Relaxed structures: R-3m TlBiTe2(0001) on P63/mmc WSe2(0001)

4 cells of TlBiTe2(0001) on 7 of WSe2(0001), with [2-1-10] along [5-4-10]; the film is strained by −3.7% and −3.7% in the plane and +5.1% along its normal. The learned potential PET-MAD placed the film on the substrate, for up to three pairs of terminations. DFT then relaxed up to 6 Å on each side of the interface, with the rest of the substrate held and the rest of the film rigid, and the same atoms of each slab alone.

The interface (12 Bi, 56 Se, 24 Te, 12 Tl and 28 W atoms), relaxed in r2SCAN+rVV10:
132
Lattice="-1.6497 8.5719 0 -6.5986 -5.7146 0 0 0 64" pbc="T T F"
Se -6.592 -1.912 7.021
Se -3.293 -1.912 7.021
Se -4.942 0.946 7.021
Se -1.643 0.946 7.021
Se -6.592 3.803 7.021
Se -3.293 3.803 7.021
Se -1.643 6.66 7.021
W -6.595 -3.817 8.685
W -4.945 -0.959 8.685
W -1.646 -0.959 8.685
W -6.595 1.898 8.685
W -3.296 1.898 8.685
W -4.945 4.755 8.685
W -1.646 4.755 8.685
Se -6.595 -1.912 10.345
Se -3.296 -1.912 10.345
Se -4.945 0.945 10.345
Se -1.646 0.945 10.345
Se -6.595 3.803 10.345
Se -3.296 3.803 10.345
Se -1.646 6.66 10.345
Se -6.599 -3.81 13.661
Se -4.949 -0.952 13.661
Se -1.65 -0.952 13.661
Se -6.599 1.905 13.661
Se -3.299 1.905 13.661
Se -4.949 4.762 13.661
Se -1.65 4.762 13.661
W -6.599 -1.905 15.327
W -3.299 -1.905 15.327
W -4.949 0.952 15.327
W -1.65 0.952 15.327
W -6.599 3.81 15.327
W -3.299 3.81 15.327
W -1.65 6.667 15.327
Se -6.599 -3.81 16.994
Se -4.949 -0.952 16.994
Se -1.65 -0.952 16.994
Se -6.599 1.905 16.994
Se -3.299 1.905 16.994
Se -4.949 4.762 16.994
Se -1.65 4.762 16.994
Se -6.599 -1.905 20.203
Se -3.299 -1.905 20.203
Se -4.949 0.952 20.203
Se -1.65 0.952 20.203
Se -6.599 3.81 20.203
Se -3.299 3.81 20.203
Se -1.65 6.667 20.203
W -6.599 -3.81 21.869
W -4.949 -0.952 21.869
W -1.65 -0.952 21.869
W -6.599 1.905 21.869
W -3.299 1.905 21.869
W -4.949 4.762 21.869
W -1.65 4.762 21.869
Se -6.599 -1.905 23.535
Se -3.299 -1.905 23.535
Se -4.949 0.952 23.535
Se -1.65 0.952 23.535
Se -6.599 3.81 23.535
Se -3.299 3.81 23.535
Se -1.65 6.667 23.535
Se -6.581 -3.835 26.802
Se -4.928 -0.976 26.805
Se -1.627 -0.972 26.813
Se -6.574 1.887 26.808
Se -3.274 1.886 26.808
Se -4.928 4.747 26.806
Se -1.634 4.747 26.804
W -6.587 -1.933 28.463
W -3.278 -1.928 28.477
W -4.921 0.93 28.47
W -1.626 0.934 28.479
W -6.577 3.798 28.471
W -3.283 3.794 28.473
W -1.624 6.646 28.476
Se -6.577 -3.828 30.147
Se -4.945 -0.981 30.124
Se -1.624 -0.972 30.143
Se -6.562 1.894 30.127
Se -3.277 1.891 30.143
Se -1.629 4.738 30.141
Se -4.929 4.744 30.151
Tl -3.613 -0.223 33.108
Tl -7.9 1.107 33.093
Te -4.512 -2.709 34.873
Te -5.325 1.731 34.901
Te -2.07 4.389 34.909
Te -1.14 0.323 34.966
Bi -6.157 -0.763 36.605
Bi -3.681 6.385 36.634
Bi -2.877 2.081 36.903
Bi -6.97 3.532 36.908
Te -6.977 -3.092 38.605
Te -3.695 -0.298 38.617
Te -7.797 1.146 38.609
Te -4.479 4.055 38.628
Tl -4.5 -2.65 40.846
Tl -1.201 0.207 40.846
Tl -5.325 1.636 40.846
Tl -2.026 4.493 40.846
Te -6.15 -0.744 43.091
Te -2.851 2.114 43.091
Te -6.975 3.542 43.091
Te -3.676 6.4 43.091
Bi -6.976 -3.126 44.945
Bi -3.677 -0.269 44.945
Bi -7.801 1.16 44.945
Bi -4.502 4.017 44.945
Te -4.501 -2.647 46.798
Te -1.202 0.21 46.798
Te -5.326 1.639 46.798
Te -2.027 4.496 46.798
Tl -6.15 -0.745 49.045
Tl -2.851 2.112 49.045
Tl -6.975 3.541 49.045
Tl -3.676 6.398 49.045
Te -6.975 -3.125 51.291
Te -3.676 -0.268 51.291
Te -7.8 1.161 51.291
Te -4.501 4.018 51.291
Bi -4.491 -2.624 53.059
Bi -2.017 4.519 53.059
Bi -1.197 0.223 53.268
Bi -5.321 1.652 53.268
Te -6.164 -0.785 55.026
Te -2.837 2.157 55.029
Te -6.961 3.586 55.029
Te -3.689 6.358 55.026
Tl -3.672 -0.246 56.974
Tl -7.796 1.183 56.974

The strained slab of R-3m TlBiTe2(0001) alone (12 Bi, 24 Te and 12 Tl atoms), relaxed in r2SCAN+rVV10:
48
Lattice="-1.6497 8.5719 0 -6.5986 -5.7146 0 0 0 38.4" pbc="T T F"
Tl -3.671 -0.271 7.233
Tl -7.795 1.158 7.234
Te -4.511 -2.696 9.13
Te -1.169 0.284 9.148
Te -5.293 1.713 9.148
Te -2.036 4.447 9.131
Bi -6.146 -0.751 10.863
Bi -3.673 6.392 10.863
Bi -2.853 2.09 11.128
Bi -6.977 3.519 11.127
Te -6.957 -3.09 12.837
Te -4.482 4.053 12.837
Te -3.673 -0.279 12.855
Te -7.798 1.15 12.855
Tl -4.491 -2.646 15.107
Tl -1.192 0.211 15.107
Tl -5.316 1.64 15.107
Tl -2.017 4.497 15.107
Te -6.141 -0.74 17.352
Te -2.841 2.117 17.352
Te -6.966 3.546 17.352
Te -3.666 6.403 17.352
Bi -6.967 -3.122 19.206
Bi -3.667 -0.265 19.206
Bi -7.792 1.163 19.206
Bi -4.492 4.021 19.206
Te -4.492 -2.643 21.059
Te -1.193 0.214 21.059
Te -5.317 1.643 21.059
Te -2.017 4.5 21.059
Tl -6.141 -0.741 23.306
Tl -2.841 2.116 23.306
Tl -6.965 3.545 23.306
Tl -3.666 6.402 23.306
Te -6.966 -3.121 25.552
Te -3.666 -0.264 25.552
Te -7.79 1.165 25.552
Te -4.491 4.022 25.552
Bi -4.482 -2.621 27.32
Bi -2.008 4.523 27.32
Bi -1.188 0.227 27.529
Bi -5.312 1.655 27.529
Te -6.154 -0.782 29.287
Te -2.827 2.161 29.29
Te -6.951 3.59 29.29
Te -3.68 6.362 29.287
Tl -3.663 -0.242 31.235
Tl -7.787 1.186 31.235
